Relaxed crystal structures

Y2Si2O7 (P21/m), relaxed in r2SCAN+rVV10:
{"group": "P2_1/m", "cell": {"a": 5.017, "b": 8.055, "c": 7.318, "beta": 108.94}, "sites": [["Y", "4f", 0.2273, 0.0083, 0.2525], ["Si", "2e", 0.153, 0.25, 0.574], ["Si", "2e", 0.7101, 0.25, 0.1315], ["O", "2e", 0.424, 0.25, 0.1847], ["O", "2e", 0.9281, 0.25, 0.6885], ["O", "2e", 0.9875, 0.25, 0.3356], ["O", "4f", 0.2194, 0.5842, 0.9671], ["O", "4f", 0.3297, 0.0797, 0.5941]]}

Sc2Si2O7 (P21/m), relaxed in r2SCAN+rVV10:
{"group": "P2_1/m", "cell": {"a": 4.9, "b": 7.554, "c": 7.05, "beta": 110.73}, "sites": [["Sc", "4f", 0.2266, 0.0103, 0.2493], ["Si", "2e", 0.1629, 0.25, 0.585], ["Si", "2e", 0.6989, 0.25, 0.1254], ["O", "2e", 0.4085, 0.25, 0.1814], ["O", "2e", 0.9299, 0.25, 0.6988], ["O", "2e", 0.9936, 0.25, 0.3354], ["O", "4f", 0.2229, 0.5748, 0.9752], ["O", "4f", 0.3453, 0.0695, 0.6029]]}

Y2Ge2O7 (P21/m), relaxed in r2SCAN+rVV10:
{"group": "P2_1/m", "cell": {"a": 5.22, "b": 8.104, "c": 7.54, "beta": 110.97}, "sites": [["Y", "4f", 0.2221, 0.0113, 0.2532], ["Ge", "2e", 0.1603, 0.25, 0.5846], ["Ge", "2e", 0.6903, 0.25, 0.1204], ["O", "2e", 0.406, 0.25, 0.1849], ["O", "2e", 0.9224, 0.25, 0.6962], ["O", "2e", 1.0008, 0.25, 0.3299], ["O", "4f", 0.2212, 0.5735, 0.9747], ["O", "4f", 0.3378, 0.0664, 0.5969]]}

Sc2Sn2O7 (Pmmn), relaxed in r2SCAN+rVV10:
{"group": "Pmmn", "origin": 2, "cell": {"a": 6.957, "b": 7.126, "c": 5.053}, "sites": [["Sc", "4f", 0.0174, 0.25, 0.0367], ["Sn", "4e", 0.25, 0.0155, 0.534], ["O", "2a", 0.25, 0.25, 0.3015], ["O", "2a", 0.25, 0.25, 0.7965], ["O", "2b", 0.25, 0.75, 0.7279], ["O", "8g", 0.0359, 0.5359, 0.2524]]}

Sc2Ge2O7 (P21/m), relaxed in r2SCAN+rVV10:
{"group": "P2_1/m", "cell": {"a": 5.091, "b": 7.616, "c": 7.263, "beta": 112.42}, "sites": [["Sc", "4f", 0.2243, 0.0128, 0.2492], ["Ge", "2e", 0.1676, 0.25, 0.5963], ["Ge", "2e", 0.6807, 0.25, 0.1174], ["O", "2e", 0.3913, 0.25, 0.1845], ["O", "2e", 0.9169, 0.25, 0.7041], ["O", "2e", 1.0094, 0.25, 0.3305], ["O", "4f", 0.2215, 0.5637, 0.9792], ["O", "4f", 0.3511, 0.0559, 0.6056]]}

Sc2Sn2O7 (P21/m), relaxed in r2SCAN+rVV10:
{"group": "P2_1/m", "cell": {"a": 5.654, "b": 7.076, "c": 7.667, "beta": 106.9}, "sites": [["Sc", "4f", 0.2028, 0.0101, 0.1884], ["Sn", "2e", 0.2038, 0.25, 0.6452], ["Sn", "2e", 0.7107, 0.25, 0.2174], ["O", "2e", 0.3497, 0.25, 0.1214], ["O", "2e", 0.8841, 0.25, 0.699], ["O", "2e", 0.0771, 0.25, 0.3719], ["O", "4f", 0.1656, 0.5626, 0.9323], ["O", "4f", 0.3968, 0.0157, 0.6727]]}

La2Sn2O7 (P21/m), relaxed in r2SCAN+rVV10:
{"group": "P2_1/m", "cell": {"a": 5.617, "b": 8.615, "c": 8.447, "beta": 114.59}, "sites": [["La", "4f", 0.2185, 0.0098, 0.2523], ["Sn", "2e", 0.1418, 0.25, 0.5721], ["Sn", "2e", 0.6516, 0.25, 0.0981], ["O", "2e", 0.3804, 0.25, 0.1804], ["O", "2e", 0.9229, 0.25, 0.6984], ["O", "2e", -0.0106, 0.25, 0.314], ["O", "4f", 0.2358, 0.5689, 0.9903], ["O", "4f", 0.3307, 0.0574, 0.5861]]}

Y2Ge2O7 (P21/m), relaxed in r2SCAN:
{"group": "P2_1/m", "cell": {"a": 5.246, "b": 8.127, "c": 7.565, "beta": 110.79}, "sites": [["Y", "4f", 0.2246, 0.011, 0.2528], ["Ge", "2e", 0.1605, 0.25, 0.5838], ["Ge", "2e", 0.6942, 0.25, 0.122], ["O", "2e", 0.4104, 0.25, 0.186], ["O", "2e", 0.9228, 0.25, 0.6946], ["O", "2e", 0.0037, 0.25, 0.3298], ["O", "4f", 0.2187, 0.5741, 0.9739], ["O", "4f", 0.339, 0.0675, 0.5964]]}
